Relaxed structures: Fm-3m Cu(100) on Pm-3m K3OI(100)

9 cells of Cu(100) on 2 of K3OI(100), with [01-1] along [011]; the film is strained by −1.8% and −1.8% in the plane and +2.3% along its normal. The learned potential PET-MAD placed the film on the substrate, for up to three pairs of terminations. DFT then relaxed up to 6 Å on each side of the interface, with the rest of the substrate held and the rest of the film rigid, and the same atoms of each slab alone.

The interface (Cu63I8K24O8), relaxed in r2SCAN+rVV10:
103
Lattice="5.2581 5.2581 0 -5.2581 5.2581 0 0 0 44.8" pbc="T T F"
K -2.627 2.629 6.582
K -2.627 7.887 6.582
I -0.005 5.26 6.673
I 5.254 5.26 6.673
O -2.624 2.631 9.109
O -2.624 7.889 9.109
K 0.012 2.636 9.167
K -2.634 5.259 9.172
K 2.624 5.259 9.172
K 0.012 7.894 9.167
I 0 0 11.765
K -2.629 2.629 11.765
K 2.629 2.629 11.765
I 0 5.258 11.765
O -2.629 2.629 14.394
K 0 2.629 14.394
O 2.629 2.629 14.394
K -2.629 5.258 14.394
K 2.629 5.258 14.394
K 0 7.887 14.394
I 0 0 17.023
K -2.629 2.629 17.023
K 2.629 2.629 17.023
I 0 5.258 17.023
O -2.629 2.629 19.652
K 0 2.629 19.652
O 2.629 2.629 19.652
K -2.629 5.258 19.652
K 2.629 5.258 19.652
K 0 7.887 19.652
I -5.233 5.258 22.179
I -0.022 5.258 22.18
K -2.627 2.646 22.27
K -2.627 7.869 22.272
K 2.628 5.259 24.647
K 0.006 2.626 24.794
K 0.007 7.892 24.793
O 2.636 2.708 24.932
K -2.623 5.259 24.862
O 2.636 7.811 24.928
Cu 2.639 7.471 26.85
Cu 2.639 3.055 26.853
Cu 0.784 1.592 27.532
Cu -0.735 3.641 27.535
Cu 1.159 5.26 27.461
Cu 4.128 5.261 27.457
Cu -0.742 6.869 27.534
Cu 0.776 8.92 27.533
Cu -2.6 5.251 27.645
Cu -0.939 1.781 29.199
Cu -2.605 3.501 29.242
Cu 0.995 3.469 29.193
Cu -2.605 7.004 29.243
Cu 0.984 7.047 29.195
Cu -0.95 8.735 29.196
Cu -4.438 5.254 29.315
Cu -0.768 5.255 29.308
Cu 2.648 5.263 29.316
Cu 0.882 1.751 31.056
Cu -0.832 3.503 31.054
Cu 2.651 3.482 31.078
Cu -2.604 5.254 31.06
Cu 0.919 5.257 31.075
Cu 4.383 5.257 31.075
Cu -0.835 7.01 31.054
Cu 2.651 7.033 31.079
Cu 0.879 8.762 31.056
Cu -0.853 1.751 32.895
Cu -2.606 3.504 32.895
Cu 0.9 3.504 32.895
Cu -4.359 5.257 32.895
Cu -0.853 5.257 32.895
Cu 2.652 5.257 32.895
Cu -2.606 7.009 32.895
Cu 0.9 7.009 32.895
Cu -0.853 8.762 32.895
Cu 0.899 1.752 34.693
Cu -0.853 3.505 34.693
Cu 2.652 3.505 34.693
Cu -2.606 5.258 34.693
Cu 0.899 5.258 34.693
Cu 4.405 5.258 34.693
Cu -0.853 7.01 34.693
Cu 2.652 7.01 34.693
Cu 0.899 8.763 34.693
Cu -0.856 1.75 36.507
Cu -2.608 3.503 36.507
Cu 0.897 3.503 36.507
Cu -4.361 5.256 36.507
Cu -0.856 5.256 36.507
Cu 2.65 5.256 36.507
Cu -2.608 7.009 36.507
Cu 0.897 7.008 36.507
Cu -0.856 8.761 36.507
Cu 0.897 1.75 38.268
Cu -0.856 3.503 38.268
Cu 2.65 3.503 38.268
Cu -2.608 5.255 38.268
Cu 0.897 5.255 38.268
Cu 4.402 5.255 38.268
Cu -0.856 7.008 38.268
Cu 2.65 7.008 38.268
Cu 0.897 8.761 38.268

The strained slab of Fm-3m Cu(100) alone (Cu63), relaxed in r2SCAN+rVV10:
63
Lattice="5.2581 5.2581 0 -5.2581 5.2581 0 0 0 24" pbc="T T F"
Cu 0.903 1.75 6.575
Cu -0.848 3.505 6.575
Cu 2.656 3.502 6.575
Cu -2.601 5.257 6.575
Cu 0.905 5.257 6.575
Cu 4.407 5.257 6.575
Cu -0.848 7.009 6.575
Cu 2.656 7.012 6.575
Cu 0.902 8.764 6.575
Cu -0.85 1.752 8.347
Cu -2.602 3.505 8.347
Cu 0.904 3.503 8.347
Cu -4.356 5.257 8.347
Cu -0.848 5.257 8.347
Cu 2.656 5.257 8.347
Cu -2.601 7.008 8.347
Cu 0.904 7.01 8.347
Cu -0.85 8.762 8.347
Cu 0.904 1.751 10.168
Cu -0.848 3.504 10.168
Cu 2.657 3.504 10.168
Cu -2.601 5.257 10.168
Cu 0.905 5.257 10.168
Cu 4.409 5.257 10.168
Cu -0.848 7.009 10.168
Cu 2.657 7.01 10.168
Cu 0.904 8.763 10.168
Cu -0.848 1.752 12.002
Cu -2.601 3.504 12.002
Cu 0.904 3.504 12.002
Cu -4.354 5.257 12.002
Cu -0.848 5.257 12.002
Cu 2.657 5.257 12.002
Cu -2.601 7.01 12.002
Cu 0.904 7.01 12.002
Cu -0.848 8.762 12.002
Cu 0.904 1.753 13.799
Cu -0.849 3.505 13.799
Cu 2.657 3.505 13.799
Cu -2.601 5.258 13.799
Cu 0.904 5.258 13.799
Cu 4.41 5.258 13.799
Cu -0.849 7.011 13.799
Cu 2.657 7.011 13.799
Cu 0.904 8.763 13.799
Cu -0.851 1.751 15.613
Cu -2.604 3.503 15.613
Cu 0.902 3.503 15.613
Cu -4.356 5.256 15.613
Cu -0.851 5.256 15.613
Cu 2.655 5.256 15.613
Cu -2.604 7.009 15.613
Cu 0.902 7.009 15.613
Cu -0.851 8.762 15.613
Cu 0.902 1.75 17.375
Cu -0.851 3.503 17.375
Cu 2.655 3.503 17.375
Cu -2.604 5.256 17.375
Cu 0.902 5.256 17.375
Cu 4.407 5.255 17.375
Cu -0.851 7.008 17.375
Cu 2.654 7.008 17.375
Cu 0.902 8.761 17.375

The interface (Cu63I8K24O8), relaxed in r2SCAN+rVV10:
103
Lattice="5.2581 5.2581 0 -5.2581 5.2581 0 0 0 46.08" pbc="T T F"
K 0.005 2.63 7.037
K -2.627 5.262 7.032
K 2.631 5.262 7.032
K 0.005 7.888 7.037
O 2.628 2.628 7.168
O 2.628 7.886 7.168
K 2.623 2.626 9.744
I -0.002 5.254 9.676
K 2.623 7.885 9.744
I -0.002 10.513 9.676
O -2.629 2.629 12.353
K 0 2.629 12.353
O 2.629 2.629 12.353
K -2.629 5.258 12.353
K 2.629 5.258 12.353
K 0 7.887 12.353
I 0 0 14.982
K -2.629 2.629 14.982
K 2.629 2.629 14.982
I 0 5.258 14.982
O -2.629 2.629 17.611
K 0 2.629 17.611
O 2.629 2.629 17.611
K -2.629 5.258 17.611
K 2.629 5.258 17.611
K 0 7.887 17.611
I 0 0 20.24
K -2.629 2.629 20.24
K 2.629 2.629 20.24
I 0 5.258 20.24
O -2.623 7.886 22.826
O 2.628 7.886 22.825
K 0.004 2.628 22.858
K -2.628 5.259 22.865
K 2.63 5.255 22.864
K 0.001 7.885 22.869
I 0.002 0.018 25.306
I 0.002 5.237 25.305
K -2.615 7.887 25.396
K 2.628 7.885 25.382
Cu -0.563 0.866 28.277
Cu -4.048 4.36 28.322
Cu -0.564 4.369 28.279
Cu 1.21 6.132 28.321
Cu -2.306 2.617 28.4
Cu 1.195 2.619 28.377
Cu 2.943 4.359 28.368
Cu -2.316 6.134 28.367
Cu -0.558 7.875 28.363
Cu -0.551 2.618 30.108
Cu -2.302 4.381 30.112
Cu 1.181 4.382 30.113
Cu -4.078 6.112 30.113
Cu -0.548 6.113 30.113
Cu 2.957 6.112 30.112
Cu -2.308 7.876 30.128
Cu 1.19 7.875 30.118
Cu -0.548 9.638 30.113
Cu -0.558 0.866 31.938
Cu -2.308 2.617 31.928
Cu 1.195 2.618 31.933
Cu -4.058 4.368 31.936
Cu -0.558 4.369 31.938
Cu 2.948 4.369 31.934
Cu -2.311 6.124 31.934
Cu 1.2 6.125 31.936
Cu -0.556 7.875 31.935
Cu -0.556 2.617 33.769
Cu -2.309 4.37 33.769
Cu 1.197 4.37 33.769
Cu -4.062 6.123 33.769
Cu -0.556 6.123 33.769
Cu 2.949 6.123 33.769
Cu -2.309 7.875 33.769
Cu 1.197 7.875 33.769
Cu -0.556 9.628 33.769
Cu -0.556 0.866 35.566
Cu -2.309 2.618 35.566
Cu 1.196 2.618 35.566
Cu -4.062 4.371 35.566
Cu -0.556 4.371 35.566
Cu 2.949 4.371 35.566
Cu -2.309 6.124 35.566
Cu 1.196 6.124 35.566
Cu -0.556 7.877 35.566
Cu -0.559 2.617 37.38
Cu -2.311 4.369 37.38
Cu 1.194 4.369 37.38
Cu -4.064 6.122 37.38
Cu -0.558 6.122 37.38
Cu 2.947 6.122 37.38
Cu -2.311 7.875 37.38
Cu 1.194 7.875 37.38
Cu -0.559 9.627 37.38
Cu -0.559 0.863 39.142
Cu -2.311 2.616 39.142
Cu 1.194 2.616 39.142
Cu -4.064 4.369 39.142
Cu -0.559 4.369 39.142
Cu 2.947 4.369 39.142
Cu -2.311 6.121 39.142
Cu 1.194 6.121 39.142
Cu -0.559 7.874 39.142
